Relaxed structures from a DFT study of Sn on In's site at the inversion domain boundary of the type IDB* on (10-10) in InN (P63mc)

They can include metastable forms and reference structures, such as a clean host or a free molecule. Learned potentials proposed many of the starting structures, and made any amorphous part.

A guest at one site (In143N144Sn, charge +1), relaxed in r2SCAN:
288
Lattice="10.6427 0 0 0 11.4441 0 0 0 36.9844" pbc="T T T"
In 3.563 0 0.962
In 7.095 0.007 0.959
In 10.628 0 0.962
N 0.005 3.552 0.97
N 3.543 3.552 0.97
N 7.095 3.559 0.967
In 0 5.729 0.961
In 3.548 5.729 0.961
In 7.095 5.73 0.958
N 0 9.281 0.972
N 3.548 9.281 0.971
N 7.095 9.281 0.969
N 5.321 0.7 1.995
N 8.87 0.7 1.995
In 1.774 2.882 1.987
In 5.324 2.872 1.983
In 8.867 2.872 1.983
N 1.774 6.427 1.998
N 5.321 6.413 1.992
N 8.87 6.413 1.992
In 1.774 8.588 1.97
In 5.325 8.581 1.983
In 8.866 8.581 1.983
N 1.774 0.672 2.065
Sn 1.774 0.007 4.04
In 5.333 0.001 4.029
In 8.857 0.001 4.029
N 1.774 3.554 4.037
N 5.317 3.551 4.04
N 8.874 3.551 4.04
In 1.774 5.728 4.04
In 5.321 5.729 4.039
In 8.87 5.729 4.039
N 5.321 9.282 4.036
N 8.87 9.282 4.036
N 1.774 9.357 4.038
N 0.061 0.672 5.024
N 3.487 0.672 5.024
N 7.095 0.699 5.061
In 0.003 2.879 5.055
In 3.546 2.879 5.055
In 7.096 2.871 5.06
N 0.006 6.428 5.057
N 3.542 6.428 5.057
N 7.095 6.415 5.059
In 3.562 8.587 5.063
In 7.095 8.581 5.058
In 10.63 8.587 5.063
In 0.007 0.006 7.138
In 3.541 0.006 7.138
In 7.096 0.009 7.124
N 0.001 3.566 7.094
N 3.547 3.566 7.094
N 7.095 3.574 7.101
In 0.001 5.737 7.122
In 3.548 5.737 7.122
In 7.095 5.739 7.123
N 0.004 9.292 7.1
N 3.545 9.292 7.099
N 7.095 9.29 7.1
N 1.774 0.698 8.104
N 5.316 0.697 8.089
N 8.875 0.697 8.089
In 1.774 2.906 8.114
In 5.323 2.906 8.11
In 8.868 2.906 8.11
N 1.774 6.404 8.109
N 5.32 6.41 8.107
N 8.871 6.41 8.107
In 1.774 8.609 8.114
In 5.323 8.616 8.111
In 8.868 8.616 8.111
In 1.774 0.676 10.28
In 5.319 0.673 10.27
In 8.871 0.673 10.27
N 1.774 2.881 10.263
N 5.321 2.877 10.26
N 8.87 2.877 10.26
In 1.774 6.391 10.281
In 5.321 6.394 10.278
In 8.87 6.394 10.278
N 1.774 8.598 10.263
N 5.321 8.601 10.262
N 8.87 8.601 10.262
In 3.549 3.552 11.264
In 7.095 3.552 11.261
In 10.641 3.552 11.264
N -0.001 5.716 11.27
N 3.549 5.716 11.27
N 7.095 5.716 11.267
In 0 9.273 11.263
In 3.548 9.273 11.263
In 7.095 9.275 11.261
N 0 11.439 11.264
N 3.548 11.439 11.264
N 7.095 11.44 11.257
In -0.001 0.695 13.325
In 3.548 0.695 13.325
In 7.095 0.695 13.32
N 0 2.862 13.31
N 3.548 2.862 13.31
N 7.095 2.862 13.308
In 0 6.418 13.328
In 3.548 6.418 13.328
In 7.095 6.418 13.326
N 0 8.585 13.311
N 3.548 8.585 13.311
N 7.095 8.585 13.308
N 1.774 -0.001 14.333
N 5.323 -0.001 14.332
N 8.868 -0.001 14.332
In 1.774 3.55 14.34
In 5.322 3.55 14.339
In 8.868 3.55 14.339
N 1.774 5.721 14.336
N 5.322 5.721 14.335
N 8.868 5.721 14.335
In 1.774 9.272 14.34
In 5.322 9.272 14.339
In 8.869 9.272 14.339
In 1.774 0.689 16.389
In 5.322 0.689 16.389
In 8.869 0.689 16.389
N 1.774 2.859 16.383
N 5.322 2.859 16.383
N 8.869 2.859 16.383
In 1.774 6.411 16.391
In 5.322 6.411 16.391
In 8.869 6.411 16.391
N 1.774 8.582 16.384
N 5.322 8.582 16.383
N 8.869 8.582 16.383
In 0 3.549 17.411
In 3.548 3.549 17.411
In 7.095 3.549 17.412
N 0 5.72 17.408
N 3.548 5.72 17.408
N 7.095 5.72 17.408
In 0 9.272 17.411
In 3.548 9.272 17.411
In 7.095 9.271 17.412
N 0 11.442 17.406
N 3.548 11.442 17.406
N 7.095 11.442 17.407
In 0 0.689 19.459
In 3.548 0.689 19.459
In 7.095 0.689 19.459
N 0 2.859 19.456
N 3.548 2.859 19.456
N 7.095 2.859 19.457
In 0 6.411 19.46
In 3.548 6.411 19.46
In 7.095 6.411 19.46
N 0 8.582 19.457
N 3.548 8.582 19.457
N 7.095 8.582 19.457
N 1.774 0 20.48
N 5.321 -0.001 20.481
N 8.869 -0.001 20.481
In 1.774 3.551 20.481
In 5.321 3.551 20.481
In 8.869 3.551 20.481
N 1.774 5.721 20.481
N 5.321 5.721 20.481
N 8.869 5.721 20.481
In 1.774 9.273 20.481
In 5.321 9.273 20.481
In 8.869 9.273 20.481
In 1.774 0.691 22.531
In 5.321 0.691 22.531
In 8.869 0.691 22.531
N 1.774 2.862 22.53
N 5.321 2.862 22.53
N 8.869 2.862 22.53
In 1.774 6.413 22.532
In 5.321 6.413 22.532
In 8.869 6.413 22.532
N 1.774 8.584 22.53
N 5.321 8.584 22.53
N 8.869 8.584 22.53
In 0 3.558 23.545
In 3.548 3.558 23.545
In 7.095 3.559 23.545
In 0 9.281 23.546
In 3.548 9.281 23.546
In 7.095 9.281 23.546
N 0 0.004 23.554
N 3.548 0.004 23.554
N 7.095 0.004 23.554
N 0 5.726 23.554
N 3.548 5.726 23.554
N 7.095 5.726 23.554
In 0 0.694 25.608
In 3.548 0.694 25.608
In 7.095 0.694 25.608
N 0 2.859 25.598
N 3.548 2.859 25.598
N 7.095 2.859 25.597
In 0 6.416 25.608
In 3.548 6.416 25.608
In 7.095 6.416 25.608
N 0 8.581 25.598
N 3.548 8.581 25.598
N 7.095 8.581 25.598
N 1.774 0.021 26.602
N 5.322 0.021 26.603
N 8.869 0.021 26.603
In 1.774 3.536 26.594
In 5.322 3.536 26.594
In 8.869 3.536 26.594
N 1.774 5.742 26.602
N 5.321 5.742 26.602
N 8.869 5.742 26.602
In 1.774 9.258 26.595
In 5.322 9.258 26.595
In 8.869 9.258 26.595
In 1.774 0.043 28.759
In 5.322 0.043 28.76
In 8.868 0.043 28.76
N 1.774 3.558 28.759
N 5.322 3.558 28.76
N 8.869 3.558 28.76
In 1.774 5.765 28.758
In 5.322 5.765 28.759
In 8.869 5.765 28.759
N 1.774 9.28 28.76
N 5.322 9.28 28.761
N 8.869 9.28 28.761
In 0 2.882 29.744
In 3.548 2.882 29.744
In 7.095 2.882 29.745
In 0 8.604 29.745
In 3.548 8.604 29.745
In 7.095 8.605 29.746
N 0 0.717 29.767
N 3.548 0.717 29.767
N 7.095 0.717 29.77
N 0 6.439 29.765
N 3.548 6.439 29.765
N 7.095 6.44 29.766
In 0 0.012 31.808
In 3.548 0.012 31.808
In 7.095 0.013 31.813
N 0 3.567 31.808
N 3.548 3.567 31.808
N 7.095 3.567 31.81
In 0 5.735 31.807
In 3.548 5.735 31.807
In 7.095 5.735 31.808
N 0 9.289 31.809
N 3.548 9.289 31.809
N 7.095 9.29 31.811
N 1.774 0.706 32.836
N 5.319 0.707 32.838
N 8.871 0.707 32.838
In 1.774 2.878 32.819
In 5.321 2.878 32.821
In 8.869 2.878 32.821
N 1.774 6.428 32.832
N 5.321 6.429 32.833
N 8.87 6.429 32.833
In 1.774 8.599 32.821
In 5.321 8.6 32.822
In 8.869 8.6 32.822
In 1.774 0.008 34.873
In 5.319 0.013 34.877
In 8.872 0.013 34.877
N 1.774 3.563 34.879
N 5.321 3.563 34.882
N 8.87 3.563 34.882
In 1.774 5.734 34.871
In 5.322 5.734 34.872
In 8.869 5.734 34.872
N 1.774 9.284 34.883
N 5.32 9.287 34.883
N 8.871 9.287 34.883
N 0.008 0.702 35.92
N 3.54 0.702 35.92
N 7.095 0.701 35.907
In 0.001 2.875 35.892
In 3.546 2.875 35.892
In 7.095 2.872 35.894
N 0.001 6.421 35.907
N 3.547 6.421 35.907
N 7.095 6.424 35.904
In 0 8.59 35.893
In 3.548 8.59 35.893
In 7.095 8.594 35.894

A guest at one site (In143N144Sn, charge +1), relaxed in r2SCAN:
288
Lattice="10.6427 0 0 0 11.4441 0 0 0 36.9844" pbc="T T T"
In 3.563 0.002 0.956
In 10.63 0.002 0.957
N 0.062 3.529 1.002
N 3.488 3.529 1.002
N 7.097 3.556 0.965
In 0.004 5.74 0.965
In 3.547 5.74 0.965
In 7.097 5.731 0.96
N 0.007 9.284 0.969
N 3.544 9.284 0.969
N 7.097 9.271 0.967
In 7.097 11.44 0.962
N 5.322 0.694 1.991
N 8.871 0.694 1.991
N 1.775 0.769 1.989
Sn 1.775 2.861 1.988
In 5.335 2.856 1.999
In 8.859 2.856 1.999
N 1.775 6.41 1.99
N 5.319 6.406 1.987
N 8.875 6.406 1.987
In 1.775 8.583 1.988
In 5.322 8.584 1.989
In 8.871 8.584 1.989
N 1.775 3.532 3.961
N 5.322 3.56 4.031
N 8.87 3.56 4.031
In 1.775 5.742 4.04
In 5.325 5.732 4.045
In 8.868 5.732 4.045
N 1.775 9.286 4.028
N 5.321 9.273 4.035
N 8.871 9.273 4.034
In 5.326 11.442 4.045
In 8.867 11.442 4.045
In 1.775 0.004 4.058
N 0.001 0.696 5.055
N 3.549 0.696 5.055
N 7.096 0.696 5.057
In 3.564 2.855 5.057
In 7.096 2.862 5.061
In 10.629 2.855 5.057
N 0.006 6.411 5.057
N 3.544 6.411 5.057
N 7.096 6.418 5.06
In 0.001 8.585 5.058
In 3.548 8.585 5.058
In 7.096 8.585 5.062
In 0 0.011 7.127
In 3.548 0.011 7.127
In 7.096 0.014 7.125
N 0.009 3.572 7.083
N 3.54 3.572 7.083
N 7.096 3.572 7.097
In 0.002 5.74 7.128
In 3.547 5.74 7.128
In 7.096 5.738 7.127
N 0.001 9.291 7.097
N 3.547 9.291 7.097
N 7.096 9.294 7.101
N 1.774 0.69 8.105
N 5.321 0.695 8.103
N 8.871 0.695 8.103
In 1.774 2.895 8.109
In 5.319 2.901 8.105
In 8.872 2.901 8.104
N 1.774 6.413 8.11
N 5.321 6.412 8.107
N 8.871 6.412 8.107
In 1.774 8.621 8.112
In 5.322 8.621 8.11
In 8.869 8.621 8.11
In 1.773 0.674 10.277
In 5.32 0.677 10.274
In 8.869 0.677 10.274
N 1.773 2.882 10.259
N 5.319 2.884 10.257
N 8.87 2.885 10.256
In 1.773 6.398 10.28
In 5.32 6.397 10.278
In 8.869 6.397 10.278
N 1.773 8.605 10.264
N 5.32 8.604 10.263
N 8.868 8.604 10.263
N 7.094 0 11.265
In 0 3.556 11.261
In 3.546 3.556 11.261
In 7.094 3.556 11.257
N -0.001 5.72 11.27
N 3.547 5.72 11.27
N 7.095 5.72 11.268
In 3.547 9.278 11.262
In 7.094 9.279 11.261
In 10.641 9.278 11.263
N 3.548 11.443 11.267
N 10.641 11.443 11.267
In 3.546 0.699 13.325
In 7.094 0.699 13.324
In 10.641 0.699 13.325
N 3.546 2.866 13.31
N 7.094 2.866 13.307
N 10.641 2.866 13.31
In 3.546 6.421 13.327
In 7.094 6.421 13.325
In 10.641 6.421 13.327
N 3.546 8.588 13.311
N 7.094 8.589 13.31
N 10.641 8.588 13.311
N 1.772 0.003 14.335
N 5.32 0.003 14.335
N 8.867 0.003 14.335
In 1.772 3.553 14.338
In 5.321 3.553 14.337
In 8.867 3.553 14.337
N 1.772 5.724 14.336
N 5.32 5.724 14.336
N 8.867 5.724 14.336
In 1.772 9.275 14.339
In 5.32 9.276 14.339
In 8.867 9.276 14.339
In 1.772 0.692 16.389
In 5.32 0.693 16.389
In 8.867 0.693 16.389
N 1.772 2.863 16.384
N 5.32 2.863 16.383
N 8.867 2.863 16.383
In 1.772 6.415 16.39
In 5.32 6.414 16.39
In 8.867 6.414 16.39
N 1.772 8.585 16.384
N 5.32 8.585 16.384
N 8.867 8.585 16.384
N 3.546 0.001 17.408
N 7.093 0.001 17.408
N 10.641 0.001 17.408
In 3.546 3.552 17.41
In 7.093 3.552 17.41
In 10.641 3.552 17.41
N 3.546 5.723 17.409
N 7.093 5.723 17.409
N 10.641 5.723 17.409
In 3.546 9.275 17.411
In 7.093 9.275 17.411
In 10.641 9.275 17.411
In 3.546 0.692 19.459
In 7.093 0.692 19.459
In 10.641 0.692 19.459
N 3.546 2.862 19.457
N 7.093 2.862 19.457
N 10.641 2.862 19.457
In 3.546 6.414 19.459
In 7.093 6.414 19.459
In 10.641 6.414 19.459
N 3.546 8.584 19.458
N 7.093 8.584 19.458
N 10.641 8.584 19.458
N 1.772 0.002 20.482
N 5.32 0.002 20.482
N 8.867 0.002 20.482
In 1.772 3.554 20.48
In 5.32 3.554 20.48
In 8.867 3.554 20.48
N 1.772 5.724 20.482
N 5.32 5.724 20.482
N 8.867 5.724 20.482
In 1.772 9.276 20.48
In 5.32 9.276 20.48
In 8.867 9.276 20.48
In 1.772 0.693 22.531
In 5.32 0.693 22.53
In 8.867 0.693 22.53
N 1.772 2.864 22.531
N 5.32 2.864 22.531
N 8.867 2.864 22.531
In 1.772 6.415 22.531
In 5.32 6.415 22.531
In 8.867 6.415 22.531
N 1.772 8.586 22.531
N 5.32 8.586 22.531
N 8.867 8.586 22.531
In 3.546 3.56 23.545
In 7.094 3.561 23.545
In 10.641 3.56 23.545
In 3.546 9.283 23.544
In 7.094 9.282 23.544
In 10.641 9.283 23.544
N 3.546 0.006 23.555
N 7.094 0.006 23.555
N 10.641 0.006 23.555
N 3.546 5.728 23.555
N 7.094 5.728 23.555
N 10.641 5.728 23.555
In 3.547 0.696 25.607
In 7.094 0.696 25.607
In 10.641 0.696 25.607
N 3.547 2.86 25.6
N 7.094 2.86 25.599
N 10.641 2.86 25.6
In 3.547 6.417 25.607
In 7.094 6.417 25.607
In 10.641 6.417 25.607
N 3.547 8.582 25.598
N 7.094 8.582 25.598
N 10.641 8.582 25.598
N 1.773 0.022 26.603
N 5.32 0.022 26.603
N 8.868 0.022 26.603
In 1.773 3.537 26.594
In 5.321 3.537 26.595
In 8.867 3.537 26.595
N 1.773 5.743 26.603
N 5.32 5.743 26.604
N 8.868 5.743 26.604
In 1.773 9.26 26.593
In 5.321 9.26 26.593
In 8.868 9.26 26.593
In 1.774 0.043 28.758
In 5.322 0.043 28.758
In 8.868 0.043 28.758
N 1.774 3.558 28.762
N 5.323 3.559 28.764
N 8.868 3.559 28.764
In 1.774 5.765 28.758
In 5.322 5.766 28.758
In 8.869 5.766 28.758
N 1.774 9.28 28.76
N 5.322 9.28 28.76
N 8.869 9.28 28.76
In 0 2.881 29.744
In 3.548 2.881 29.744
In 7.095 2.882 29.749
In 0 8.604 29.742
In 3.548 8.604 29.742
In 7.095 8.604 29.744
N 0 0.717 29.766
N 3.548 0.717 29.766
N 7.095 0.717 29.769
N 0 6.439 29.766
N 3.548 6.439 29.766
N 7.095 6.439 29.768
In 0 0.009 31.806
In 3.549 0.009 31.806
In 7.096 0.01 31.809
N 0 3.564 31.813
N 3.549 3.564 31.813
N 7.096 3.564 31.82
In 0.001 5.732 31.805
In 3.549 5.732 31.805
In 7.096 5.732 31.808
N 0.001 9.286 31.809
N 3.549 9.286 31.809
N 7.096 9.287 31.811
N 1.775 0.702 32.834
N 5.321 0.704 32.836
N 8.871 0.704 32.836
In 1.775 2.872 32.817
In 5.32 2.874 32.827
In 8.872 2.874 32.827
N 1.775 6.424 32.832
N 5.321 6.423 32.834
N 8.871 6.423 32.834
In 1.775 8.595 32.817
In 5.322 8.595 32.82
In 8.87 8.595 32.82
In 5.324 0.002 34.872
In 8.869 0.002 34.872
N 1.775 3.561 34.882
N 5.317 3.559 34.897
N 8.876 3.559 34.897
In 1.775 5.733 34.869
In 5.324 5.732 34.873
In 8.869 5.732 34.873
N 1.775 9.274 34.88
N 5.32 9.277 34.882
N 8.873 9.277 34.882
In 1.775 11.442 34.868
N 0.005 0.695 35.906
N 3.545 0.695 35.906
N 7.096 0.691 35.906
In 0.009 2.857 35.883
In 3.542 2.857 35.883
In 7.097 2.859 35.896
N 0.002 6.41 35.91
N 3.548 6.41 35.91
N 7.097 6.418 35.903
In 0.002 8.587 35.897
In 3.549 8.587 35.897
In 7.097 8.589 35.895

A guest at one site (In143N144Sn, charge +1), relaxed in r2SCAN:
288
Lattice="10.6427 0 0 0 11.4441 0 0 0 36.9844" pbc="T T T"
Sn 0 0.002 0.965
N 3.544 3.547 0.967
N 7.1 3.547 0.967
N 0 3.551 0.964
In 0 5.724 0.965
In 3.547 5.724 0.965
In 7.096 5.724 0.965
N 3.547 9.278 0.964
N 7.096 9.278 0.964
N 0 9.353 0.965
In 3.56 11.441 0.954
In 7.083 11.441 0.954
N 1.713 0.669 1.951
N 5.322 0.696 1.988
N 8.93 0.669 1.951
In 1.772 2.879 1.989
In 5.322 2.871 1.994
In 8.872 2.879 1.989
N 1.769 6.424 1.985
N 5.322 6.411 1.987
N 8.875 6.424 1.985
In 1.788 8.586 1.997
In 5.322 8.58 1.991
In 8.855 8.586 1.997
In 5.322 0.001 4.044
N 1.773 3.552 4.028
N 5.322 3.559 4.035
N 8.87 3.552 4.028
In 1.774 5.729 4.043
In 5.322 5.731 4.045
In 8.87 5.729 4.043
N 1.771 9.28 4.032
N 5.322 9.277 4.033
N 8.872 9.28 4.033
In 1.767 -0.001 4.057
In 8.876 -0.001 4.057
N 3.542 0.7 5.04
N 7.101 0.7 5.04
N 0 0.702 5.056
In 0 2.87 5.063
In 3.549 2.87 5.059
In 7.094 2.87 5.059
N 0 6.414 5.058
N 3.546 6.418 5.056
N 7.098 6.418 5.056
In 0 8.579 5.064
In 3.549 8.584 5.061
In 7.094 8.584 5.061
In 0 0.016 7.129
In 3.546 0.018 7.118
In 7.097 0.018 7.118
N 0 3.574 7.1
N 3.547 3.574 7.098
N 7.097 3.574 7.098
In 0 5.739 7.128
In 3.547 5.739 7.125
In 7.096 5.739 7.125
N 0 9.296 7.098
N 3.547 9.298 7.097
N 7.096 9.298 7.097
N 1.775 0.695 8.102
N 5.322 0.696 8.095
N 8.868 0.695 8.102
In 1.774 2.903 8.11
In 5.322 2.904 8.108
In 8.869 2.903 8.11
N 1.774 6.417 8.107
N 5.322 6.417 8.104
N 8.869 6.417 8.107
In 1.775 8.623 8.11
In 5.322 8.625 8.108
In 8.868 8.623 8.11
In 1.775 0.675 10.274
In 5.322 0.674 10.269
In 8.869 0.675 10.274
N 1.774 2.881 10.262
N 5.322 2.88 10.26
N 8.869 2.881 10.262
In 1.774 6.397 10.276
In 5.322 6.398 10.274
In 8.869 6.397 10.276
N 1.774 8.604 10.263
N 5.322 8.605 10.261
N 8.869 8.604 10.263
In 0 3.555 11.261
In 3.548 3.555 11.26
In 7.095 3.555 11.26
N 0 5.72 11.268
N 3.549 5.72 11.267
N 7.095 5.72 11.267
In 0 9.277 11.261
In 3.548 9.278 11.261
In 7.095 9.278 11.261
N 0 11.442 11.265
N 3.549 11.442 11.264
N 7.094 11.442 11.264
In 0 0.698 13.323
In 3.548 0.698 13.322
In 7.095 0.698 13.322
N 0 2.866 13.311
N 3.548 2.866 13.31
N 7.095 2.866 13.31
In 0 6.42 13.324
In 3.548 6.42 13.324
In 7.095 6.42 13.324
N 0 8.588 13.311
N 3.548 8.588 13.31
N 7.095 8.588 13.31
N 1.774 0.002 14.334
N 5.322 0.002 14.334
N 8.869 0.002 14.334
In 1.774 3.553 14.337
In 5.322 3.553 14.337
In 8.869 3.553 14.337
N 1.774 5.724 14.335
N 5.322 5.724 14.335
N 8.869 5.724 14.335
In 1.774 9.275 14.337
In 5.322 9.275 14.338
In 8.869 9.275 14.337
In 1.774 0.692 16.387
In 5.322 0.692 16.388
In 8.869 0.692 16.387
N 1.774 2.862 16.383
N 5.322 2.862 16.383
N 8.869 2.862 16.383
In 1.774 6.414 16.388
In 5.322 6.414 16.388
In 8.869 6.414 16.388
N 1.774 8.584 16.384
N 5.322 8.584 16.384
N 8.869 8.584 16.384
N 0 0.001 17.408
N 3.548 0.001 17.408
N 7.095 0.001 17.408
In 0 3.552 17.409
In 3.548 3.552 17.409
In 7.095 3.552 17.409
N 0 5.722 17.408
N 3.548 5.722 17.408
N 7.095 5.722 17.408
In 0 9.274 17.409
In 3.548 9.274 17.409
In 7.095 9.274 17.409
In 0 0.691 19.458
In 3.548 0.691 19.458
In 7.095 0.691 19.458
N 0 2.862 19.457
N 3.548 2.862 19.457
N 7.095 2.862 19.457
In 0 6.413 19.458
In 3.548 6.413 19.458
In 7.095 6.413 19.458
N 0 8.584 19.457
N 3.548 8.584 19.457
N 7.095 8.584 19.457
N 1.774 0.001 20.482
N 5.322 0.001 20.482
N 8.869 0.001 20.482
In 1.774 3.553 20.479
In 5.322 3.553 20.479
In 8.869 3.553 20.479
N 1.774 5.723 20.482
N 5.322 5.723 20.482
N 8.869 5.723 20.482
In 1.774 9.275 20.479
In 5.322 9.275 20.479
In 8.869 9.275 20.479
In 1.774 0.692 22.53
In 5.322 0.692 22.53
In 8.869 0.692 22.53
N 1.774 2.863 22.53
N 5.322 2.863 22.53
N 8.869 2.863 22.53
In 1.774 6.414 22.53
In 5.322 6.414 22.529
In 8.869 6.414 22.53
N 1.774 8.585 22.531
N 5.322 8.585 22.531
N 8.869 8.585 22.531
In 0 3.56 23.543
In 3.548 3.56 23.543
In 7.095 3.56 23.543
In 0 9.282 23.543
In 3.548 9.282 23.544
In 7.095 9.282 23.544
N 0 0.005 23.555
N 3.548 0.005 23.556
N 7.095 0.005 23.556
N 0 5.727 23.554
N 3.548 5.727 23.555
N 7.095 5.727 23.555
In 0 0.695 25.607
In 3.548 0.695 25.608
In 7.095 0.695 25.608
N 0 2.859 25.598
N 3.548 2.859 25.598
N 7.095 2.859 25.598
In 0 6.417 25.606
In 3.548 6.417 25.606
In 7.095 6.417 25.606
N 0 8.582 25.599
N 3.548 8.582 25.599
N 7.095 8.582 25.599
N 1.774 0.021 26.605
N 5.322 0.023 26.608
N 8.869 0.021 26.605
In 1.774 3.537 26.591
In 5.322 3.537 26.592
In 8.869 3.537 26.591
N 1.774 5.743 26.602
N 5.322 5.743 26.604
N 8.869 5.743 26.602
In 1.774 9.259 26.593
In 5.322 9.26 26.594
In 8.869 9.259 26.593
In 1.774 0.041 28.759
In 5.322 0.041 28.763
In 8.869 0.041 28.759
N 1.774 3.556 28.759
N 5.322 3.556 28.761
N 8.869 3.556 28.759
In 1.774 5.763 28.757
In 5.322 5.763 28.758
In 8.869 5.763 28.757
N 1.774 9.278 28.761
N 5.322 9.279 28.763
N 8.869 9.278 28.761
In 0 2.88 29.74
In 3.547 2.88 29.742
In 7.096 2.88 29.742
In 0 8.601 29.742
In 3.547 8.602 29.744
In 7.096 8.602 29.744
N 0 0.714 29.77
N 3.546 0.714 29.773
N 7.098 0.714 29.773
N 0 6.436 29.766
N 3.547 6.437 29.767
N 7.096 6.437 29.767
In 0 0.003 31.807
In 3.545 0.008 31.811
In 7.098 0.008 31.811
N 0 3.562 31.807
N 3.547 3.561 31.81
N 7.096 3.561 31.81
In 0 5.729 31.805
In 3.548 5.729 31.806
In 7.095 5.729 31.806
N 0 9.282 31.811
N 3.546 9.286 31.812
N 7.097 9.286 31.812
N 1.766 0.701 32.848
N 5.322 0.701 32.835
N 8.877 0.701 32.848
In 1.773 2.874 32.818
In 5.322 2.872 32.82
In 8.871 2.874 32.818
N 1.773 6.42 32.835
N 5.322 6.423 32.832
N 8.87 6.42 32.835
In 1.774 8.59 32.819
In 5.322 8.593 32.82
In 8.869 8.59 32.819
In 5.322 0.004 34.871
N 1.769 3.55 34.882
N 8.874 3.55 34.882
N 5.322 3.556 34.879
In 1.774 5.726 34.874
In 5.322 5.727 34.871
In 8.869 5.726 34.874
N 1.774 9.279 34.884
N 5.322 9.279 34.881
N 8.869 9.279 34.884
In 1.789 11.441 34.875
In 8.854 11.441 34.875
N 3.547 0.698 35.907
N 7.096 0.698 35.907
In 0 2.88 35.9
In 3.55 2.87 35.896
In 7.093 2.87 35.896
N 0 6.424 35.91
N 3.547 6.411 35.904
N 7.096 6.411 35.904
In 0 8.586 35.882
In 3.551 8.579 35.896
In 7.092 8.579 35.896
N 0 0.67 35.977
